Relaxed structures: F-43m InAs(110) on Pnma CaTiO3(100)

3 cells of InAs(110) on 2 of CaTiO3(100), with [1-1-2] along [010]; the film is strained by +2.2% and +1.7% in the plane and −1.3% along its normal. The learned potential PET-MAD placed the film on the substrate, for up to three pairs of terminations. DFT then relaxed up to 6 Å on each side of the interface, with the rest of the substrate held and the rest of the film rigid, and the same atoms of each slab alone.

The interface (33 As, 28 Ca, 33 In, 84 O and 28 Ti atoms), relaxed in r2SCAN+rVV10:
206
Lattice="0 7.62 0 -10.725 0 0 0 0 56" pbc="T T F"
O -7.066 0.098 7.274
O -1.703 0.098 7.274
O -7.066 3.716 7.27
O -1.704 3.716 7.27
O -10.36 1.906 7.926
O -4.997 1.906 7.926
Ca -8.032 5.717 8.03
Ca -2.67 5.717 8.03
Ti -5.592 0.077 8.223
Ti -0.229 0.077 8.223
Ti -5.592 3.736 8.221
Ti -0.23 3.736 8.221
O -5.432 5.716 8.151
O -0.069 5.716 8.151
Ca -8.136 1.908 8.346
Ca -2.773 1.908 8.346
O -9.077 4.031 9.292
O -3.715 4.031 9.292
O -9.077 7.401 9.292
O -3.715 7.401 9.292
O -6.397 0.264 9.845
O -1.035 0.264 9.845
O -6.396 3.547 9.845
O -1.033 3.547 9.845
Ca -10.694 5.715 10.678
Ca -5.332 5.715 10.678
O -8.434 1.906 10.82
O -3.071 1.906 10.82
Ti -8.12 3.816 10.882
Ti -2.758 3.816 10.882
Ti -8.121 7.617 10.882
Ti -2.758 7.617 10.882
O -7.649 5.715 10.978
O -2.286 5.715 10.978
Ca -5.449 1.905 11.206
Ca -0.086 1.905 11.206
O -9.606 4.124 12.048
O -4.244 4.124 12.048
O -9.606 7.306 12.049
O -4.244 7.306 12.049
O -6.922 0.304 12.493
O -1.559 0.304 12.493
O -6.922 3.506 12.493
O -1.559 3.506 12.493
Ca -8.088 5.715 13.411
Ca -2.725 5.715 13.411
O -10.317 1.905 13.537
O -4.954 1.905 13.537
Ti -5.363 0 13.636
Ti 0 0 13.636
Ti -5.363 3.81 13.636
Ti 0 3.81 13.636
O -5.771 5.715 13.735
O -0.408 5.715 13.735
Ca -8 1.905 13.861
Ca -2.637 1.905 13.861
O -9.166 4.114 14.778
O -3.803 4.114 14.778
O -9.166 7.316 14.778
O -3.803 7.316 14.778
O -6.485 0.304 15.215
O -1.122 0.304 15.215
O -6.485 3.506 15.215
O -1.122 3.506 15.215
Ca -10.681 5.715 16.133
Ca -5.319 5.715 16.133
O -8.452 1.905 16.259
O -3.089 1.905 16.259
Ti -8.044 0 16.358
Ti -2.681 0 16.358
Ti -8.044 3.81 16.358
Ti -2.681 3.81 16.358
O -7.636 5.715 16.457
O -2.273 5.715 16.457
Ca -5.406 1.905 16.582
Ca -0.044 1.905 16.582
O -9.603 4.114 17.5
O -4.24 4.114 17.5
O -9.603 7.316 17.5
O -4.24 7.316 17.5
O -6.922 0.304 17.937
O -1.559 0.304 17.937
O -6.922 3.506 17.937
O -1.559 3.506 17.937
Ca -8.088 5.715 18.855
Ca -2.725 5.715 18.855
O -10.317 1.905 18.981
O -4.954 1.905 18.981
Ti -5.363 0 19.08
Ti 0 0 19.08
Ti -5.363 3.81 19.08
Ti 0 3.81 19.08
O -5.771 5.715 19.179
O -0.408 5.715 19.179
Ca -8 1.905 19.305
Ca -2.637 1.905 19.305
O -9.159 4.088 20.23
O -3.831 4.101 20.247
O -9.14 7.326 20.25
O -3.803 7.326 20.255
O -6.466 0.298 20.718
O -1.108 0.312 20.728
O -6.501 3.511 20.677
O -1.135 3.511 20.684
Ca -10.702 5.682 21.53
Ca -5.311 5.695 21.475
O -8.408 1.881 21.833
O -3.108 1.892 21.777
Ti -8.047 3.828 21.815
Ti -2.623 3.799 21.828
Ti -8.007 7.589 21.76
Ti -2.64 7.615 21.789
O -7.627 5.711 21.923
O -2.298 5.72 21.893
Ca -5.403 1.954 21.978
Ca -0.018 1.988 22.016
O -9.678 4.087 22.859
O -9.652 7.283 22.934
O -4.34 4.18 22.952
O -4.34 7.218 22.98
O -1.714 3.582 23.445
O -1.741 0.206 23.543
O -6.961 3.566 23.471
O -7.016 0.17 23.564
Ca -8.079 5.733 24.329
Ca -2.705 5.667 24.275
O -10.584 1.91 24.361
O -5.077 1.851 24.365
Ti -5.3 3.877 24.443
Ti -10.712 7.524 24.374
Ti -5.338 7.569 24.418
Ca -8.227 1.92 24.487
Ti -10.562 3.877 24.608
O -0.463 5.701 24.636
Ca -2.746 1.935 24.685
O -5.849 5.689 24.901
O -8.997 3.957 25.39
O -3.809 3.846 25.583
O -3.766 7.385 25.723
O -9.493 7.544 25.729
As -7.212 1.474 27.241
As -0.622 3.387 27.16
As -3.931 6.617 27.399
In -9.825 1.145 27.498
In -3.11 4.055 27.58
In -6.514 6.671 27.836
In -10.357 4.851 29.176
As -7.666 5.011 29.434
As -0.292 7.435 29.413
In -2.885 0.275 29.49
In -6.612 2.576 29.529
As -4.001 2.662 29.57
In -10.216 1.215 31.54
As -0.355 3.748 31.504
In -6.642 6.338 31.547
As -3.949 6.395 31.457
As -7.562 1.222 31.567
In -2.994 3.907 31.652
In -6.633 2.52 33.665
As -3.966 2.495 33.666
As -7.541 5.035 33.666
In -10.208 5.06 33.665
In -3.058 7.6 33.665
As -0.391 7.575 33.666
In -10.208 1.25 35.79
As -7.541 1.225 35.79
In -3.058 3.79 35.79
As -0.391 3.765 35.79
In -6.633 6.33 35.79
As -3.966 6.305 35.79
In -6.633 2.52 37.914
As -3.966 2.495 37.914
As -7.541 5.035 37.914
In -10.208 5.06 37.914
In -3.058 7.6 37.914
As -0.391 7.575 37.914
In -10.208 1.25 40.038
As -7.541 1.225 40.038
In -3.058 3.79 40.038
As -0.391 3.765 40.038
In -6.633 6.33 40.038
As -3.966 6.305 40.038
In -6.633 2.52 42.162
As -3.966 2.495 42.162
As -7.541 5.035 42.162
In -10.208 5.06 42.162
In -3.058 7.6 42.162
As -0.391 7.575 42.162
As -7.521 1.25 44.308
In -10.196 1.266 44.252
In -3.046 3.805 44.252
As -0.371 3.79 44.308
In -6.621 6.346 44.252
As -3.946 6.33 44.308
As -3.969 2.483 46.386
As -7.544 5.023 46.386
As -0.394 7.563 46.386
In -6.631 2.518 46.489
In -10.206 5.058 46.489
In -3.055 7.598 46.489
In -9.959 1.611 48.028
In -2.809 4.151 48.028
In -6.384 6.691 48.028
As -7.436 1.375 48.75
As -0.285 3.915 48.75
As -3.861 6.455 48.75

The strained slab of F-43m InAs(110) alone (33 As and 33 In atoms), relaxed in r2SCAN+rVV10:
66
Lattice="0 7.62 0 -10.725 0 0 0 0 35.84" pbc="T T F"
As -7.444 1.391 7.078
As -0.294 3.931 7.078
As -3.869 6.471 7.078
In -9.962 1.632 7.802
In -2.812 4.172 7.802
In -6.387 6.712 7.801
In -6.645 2.528 9.339
In -10.22 5.068 9.339
In -3.07 7.608 9.339
As -3.978 2.502 9.447
As -7.553 5.042 9.447
As -0.403 7.582 9.447
As -7.534 1.267 11.526
As -0.383 3.807 11.526
As -3.958 6.347 11.526
In -10.209 1.281 11.576
In -3.058 3.821 11.576
In -6.634 6.362 11.576
In -6.643 2.536 13.672
As -3.976 2.511 13.672
In -10.218 5.076 13.672
As -7.551 5.051 13.672
In -3.068 7.616 13.672
As -0.401 7.591 13.672
As -7.551 1.241 15.796
In -10.218 1.266 15.796
In -3.068 3.806 15.796
As -0.401 3.781 15.796
In -6.643 6.346 15.796
As -3.976 6.321 15.796
In -6.643 2.536 17.92
As -3.976 2.511 17.92
In -10.218 5.076 17.92
As -7.551 5.051 17.92
In -3.068 7.616 17.92
As -0.401 7.591 17.92
As -7.551 1.241 20.044
In -10.218 1.266 20.044
In -3.068 3.806 20.044
As -0.401 3.781 20.044
In -6.643 6.346 20.044
As -3.976 6.321 20.044
In -6.643 2.536 22.168
As -3.976 2.511 22.168
In -10.218 5.076 22.168
As -7.551 5.051 22.168
In -3.068 7.616 22.168
As -0.401 7.591 22.168
In -10.206 1.281 24.259
As -7.531 1.265 24.314
In -3.056 3.821 24.259
As -0.381 3.805 24.314
As -3.956 6.345 24.314
In -6.631 6.361 24.259
As -3.979 2.499 26.392
As -7.554 5.039 26.392
As -0.404 7.579 26.392
In -6.641 2.533 26.495
In -10.216 5.073 26.495
In -3.066 7.613 26.495
In -9.969 1.626 28.034
In -2.819 4.166 28.034
In -6.394 6.706 28.034
As -7.445 1.391 28.757
As -0.295 3.931 28.757
As -3.87 6.471 28.757
